Relaxed surfaces of Ta5Ga2C3 (R-3m)

Miller indices refer to the conventional cell with roughly a = 3.1 Å, c = 48.5 Å. A slab's termination, or an adsorbate's site, needn't be the most stable one. Unless it was free, the lattice is the bulk crystal's, which may come from another functional.

A (01-12) slab (12 C, 8 Ga and 20 Ta atoms), relaxed in r2SCAN:
40
Lattice="3.0986 0 0 0 16.3681 0 0 0 27.2023" pbc="T T F"
Ga 0 4.675 7.62
Ta 1.549 2.455 8.328
C 0 1.069 8.744
Ta 1.549 6.682 8.788
C 0 7.983 9.496
Ta 1.549 16.167 9.694
Ga 1.549 4.396 10.241
C 0 14.654 10.253
Ta 1.549 8.968 10.621
Ta 0 2.148 10.799
Ta 1.549 13.455 11.085
Ta 0 6.483 11.277
C 1.549 0.802 11.54
Ga 0 11.127 11.559
C 1.549 7.632 12.285
Ta 0 15.821 12.326
Ga 0 4.109 12.802
C 1.549 14.365 12.967
Ta 0 8.749 13.317
Ta 1.549 1.869 13.429
Ta 0 13.033 13.773
Ta 1.549 6.153 13.885
C 0 0.537 14.235
Ga 1.549 10.793 14.4
C 0 7.27 14.917
Ta 1.549 15.449 14.876
Ga 1.549 3.775 15.643
C 0 14.1 15.662
Ta 1.549 8.419 15.926
Ta 0 1.446 16.117
Ta 1.549 12.753 16.404
Ta 0 5.933 16.581
C 1.549 0.248 16.949
Ga 0 10.506 16.962
Ta 0 15.103 17.508
C 1.549 6.918 17.707
Ta 0 8.22 18.414
C 1.549 13.832 18.458
Ta 0 12.447 18.874
Ga 1.549 10.227 19.582

A (01-12) slab with O added as an adsorbate (24 C, 16 Ga, 1 O and 40 Ta atoms), relaxed in r2SCAN with the first 40 atoms held:
81
Lattice="6.1971 0 0 0 16.3681 0 0 0 27.2023" pbc="T T F"
Ga 0 4.675 6.37
Ga 3.099 4.675 6.37
Ta 1.549 2.455 7.078
Ta 4.648 2.455 7.078
C 0 1.069 7.494
C 3.099 1.069 7.494
Ta 1.549 6.682 7.538
Ta 4.648 6.682 7.538
C 0 7.983 8.246
C 3.099 7.983 8.246
Ta 1.549 16.167 8.444
Ta 4.648 16.167 8.444
Ga 1.549 4.396 8.991
Ga 4.648 4.396 8.991
C 0 14.654 9.003
C 3.099 14.654 9.003
Ta 1.549 8.968 9.371
Ta 4.648 8.968 9.371
Ta 0 2.148 9.549
Ta 3.099 2.148 9.549
Ta 1.549 13.455 9.835
Ta 4.648 13.455 9.835
Ta 0 6.483 10.027
Ta 3.099 6.483 10.027
C 1.549 0.802 10.29
C 4.648 0.802 10.29
Ga 0 11.127 10.309
Ga 3.099 11.127 10.309
C 1.549 7.632 11.035
C 4.648 7.632 11.035
Ta 0 15.821 11.076
Ta 3.099 15.821 11.076
Ga 0 4.109 11.552
Ga 3.099 4.109 11.552
C 1.549 14.365 11.717
C 4.648 14.365 11.717
Ta 0 8.749 12.067
Ta 3.099 8.749 12.067
Ta 1.549 1.869 12.179
Ta 4.648 1.869 12.179
Ta 3.099 13.032 12.529
Ta 6.196 13.032 12.529
Ta 1.55 6.161 12.632
Ta 4.648 6.153 12.636
C 3.099 0.535 12.985
C 6.196 0.535 12.985
Ga 1.549 10.792 13.146
Ga 4.648 10.792 13.156
Ta 1.549 15.449 13.625
Ta 4.648 15.447 13.629
C 0 7.281 13.669
C 3.099 7.281 13.669
Ga 1.55 3.778 14.372
Ga 4.648 3.771 14.378
C 3.099 14.098 14.419
C 6.196 14.098 14.419
Ta 1.55 8.42 14.713
Ta 4.648 8.424 14.679
Ta 0.001 1.453 14.862
Ta 3.098 1.453 14.862
Ta 4.647 12.745 15.166
Ta 1.549 12.753 15.157
Ta 3.113 5.926 15.31
Ta 6.184 5.926 15.31
C 1.549 0.254 15.698
C 4.647 0.256 15.696
Ga 0.016 10.492 15.769
Ga 3.084 10.492 15.768
Ta 0.001 15.114 16.254
Ta 3.097 15.114 16.254
C 1.55 6.873 16.39
C 4.648 6.913 16.454
Ta 0.032 8.178 17.205
Ta 3.068 8.177 17.205
C 1.549 13.842 17.206
C 4.648 13.862 17.217
Ta 3.116 12.483 17.638
Ta 6.18 12.482 17.638
Ga 4.648 10.27 18.319
O 1.55 8.567 18.598
Ga 1.549 10.474 18.576

A (01-12) slab with O added as an adsorbate (24 C, 16 Ga, 1 O and 40 Ta atoms), relaxed in r2SCAN with the first 40 atoms held:
81
Lattice="6.1971 0 0 0 16.3681 0 0 0 27.2023" pbc="T T F"
Ga 0 4.675 6.37
Ga 3.099 4.675 6.37
Ta 1.549 2.455 7.078
Ta 4.648 2.455 7.078
C 0 1.069 7.494
C 3.099 1.069 7.494
Ta 1.549 6.682 7.538
Ta 4.648 6.682 7.538
C 0 7.983 8.246
C 3.099 7.983 8.246
Ta 1.549 16.167 8.444
Ta 4.648 16.167 8.444
Ga 1.549 4.396 8.991
Ga 4.648 4.396 8.991
C 0 14.654 9.003
C 3.099 14.654 9.003
Ta 1.549 8.968 9.371
Ta 4.648 8.968 9.371
Ta 0 2.148 9.549
Ta 3.099 2.148 9.549
Ta 1.549 13.455 9.835
Ta 4.648 13.455 9.835
Ta 0 6.483 10.027
Ta 3.099 6.483 10.027
C 1.549 0.802 10.29
C 4.648 0.802 10.29
Ga 0 11.127 10.309
Ga 3.099 11.127 10.309
C 1.549 7.632 11.035
C 4.648 7.632 11.035
Ta 0 15.821 11.076
Ta 3.099 15.821 11.076
Ga 0 4.109 11.552
Ga 3.099 4.109 11.552
C 1.549 14.365 11.717
C 4.648 14.365 11.717
Ta 0 8.749 12.067
Ta 3.099 8.749 12.067
Ta 1.549 1.869 12.179
Ta 4.648 1.869 12.179
Ta 0 13.038 12.533
Ta 3.099 13.038 12.533
Ta 1.549 6.157 12.633
Ta 4.647 6.16 12.637
C 0.001 0.536 12.986
C 3.097 0.536 12.986
Ga 1.549 10.796 13.133
Ga 4.648 10.795 13.154
Ta 1.549 15.45 13.633
Ta 4.647 15.457 13.63
C 3.098 7.273 13.67
C 6.196 7.273 13.67
Ga 1.548 3.776 14.387
Ga 4.647 3.777 14.376
C 0 14.094 14.42
C 3.098 14.094 14.42
Ta 1.549 8.417 14.675
Ta 4.647 8.426 14.688
Ta 0 1.459 14.862
Ta 3.097 1.459 14.862
Ta 1.549 12.74 15.186
Ta 4.648 12.747 15.161
Ta 0 5.924 15.322
Ta 3.096 5.924 15.323
C 1.549 0.252 15.683
C 4.647 0.264 15.7
Ga 0.018 10.507 15.76
Ga 3.081 10.507 15.759
Ta 3.107 15.112 16.251
Ta 6.187 15.112 16.251
C 1.548 6.905 16.454
C 4.646 6.887 16.461
C 1.548 13.879 17.147
Ta 3.115 8.186 17.165
Ta 6.178 8.185 17.166
C 4.647 13.837 17.221
Ta 0.028 12.464 17.674
Ta 3.068 12.464 17.674
Ga 4.648 10.185 18.307
Ga 1.545 9.941 18.514
O 1.549 11.796 18.962

A (01-12) slab with O added as an adsorbate (24 C, 16 Ga, 1 O and 40 Ta atoms), relaxed in r2SCAN with the first 40 atoms held:
81
Lattice="6.1971 0 0 0 16.3681 0 0 0 27.2023" pbc="T T F"
Ga 0 4.675 6.37
Ga 3.099 4.675 6.37
Ta 1.549 2.455 7.078
Ta 4.648 2.455 7.078
C 0 1.069 7.494
C 3.099 1.069 7.494
Ta 1.549 6.682 7.538
Ta 4.648 6.682 7.538
C 0 7.983 8.246
C 3.099 7.983 8.246
Ta 1.549 16.167 8.444
Ta 4.648 16.167 8.444
Ga 1.549 4.396 8.991
Ga 4.648 4.396 8.991
C 0 14.654 9.003
C 3.099 14.654 9.003
Ta 1.549 8.968 9.371
Ta 4.648 8.968 9.371
Ta 0 2.148 9.549
Ta 3.099 2.148 9.549
Ta 1.549 13.455 9.835
Ta 4.648 13.455 9.835
Ta 0 6.483 10.027
Ta 3.099 6.483 10.027
C 1.549 0.802 10.29
C 4.648 0.802 10.29
Ga 0 11.127 10.309
Ga 3.099 11.127 10.309
C 1.549 7.632 11.035
C 4.648 7.632 11.035
Ta 0 15.821 11.076
Ta 3.099 15.821 11.076
Ga 0 4.109 11.552
Ga 3.099 4.109 11.552
C 1.549 14.365 11.717
C 4.648 14.365 11.717
Ta 0 8.749 12.067
Ta 3.099 8.749 12.067
Ta 1.549 1.869 12.179
Ta 4.648 1.869 12.179
Ta 0 13.047 12.528
Ta 3.099 13.043 12.534
Ta 1.552 6.16 12.636
Ta 4.645 6.16 12.636
C 0 0.53 12.989
C 3.098 0.531 12.985
Ga 1.548 10.8 13.152
Ga 4.649 10.8 13.153
Ta 1.549 15.443 13.638
Ta 4.648 15.444 13.638
C 0 7.272 13.668
C 3.099 7.287 13.673
Ga 1.547 3.78 14.378
Ga 4.65 3.78 14.378
C 0 14.084 14.427
C 3.098 14.09 14.423
Ta 1.542 8.43 14.686
Ta 4.655 8.43 14.686
Ta 0 1.451 14.864
Ta 3.098 1.458 14.857
Ta 1.557 12.747 15.189
Ta 4.64 12.747 15.189
Ta 0 5.93 15.32
Ta 3.099 5.939 15.326
C 1.549 0.261 15.69
C 4.647 0.261 15.69
Ga 3.099 10.515 15.736
Ga 0 10.565 15.775
Ta 0 15.097 16.264
Ta 3.098 15.131 16.252
C 1.557 6.91 16.451
C 4.64 6.91 16.451
Ta 0 8.199 17.151
Ta 3.098 8.22 17.17
C 1.547 13.856 17.172
C 4.649 13.855 17.172
Ta 3.098 12.462 17.58
Ta 0 12.715 18.204
Ga 1.516 10.263 18.252
Ga 4.681 10.263 18.252
O 6.196 13.258 19.847
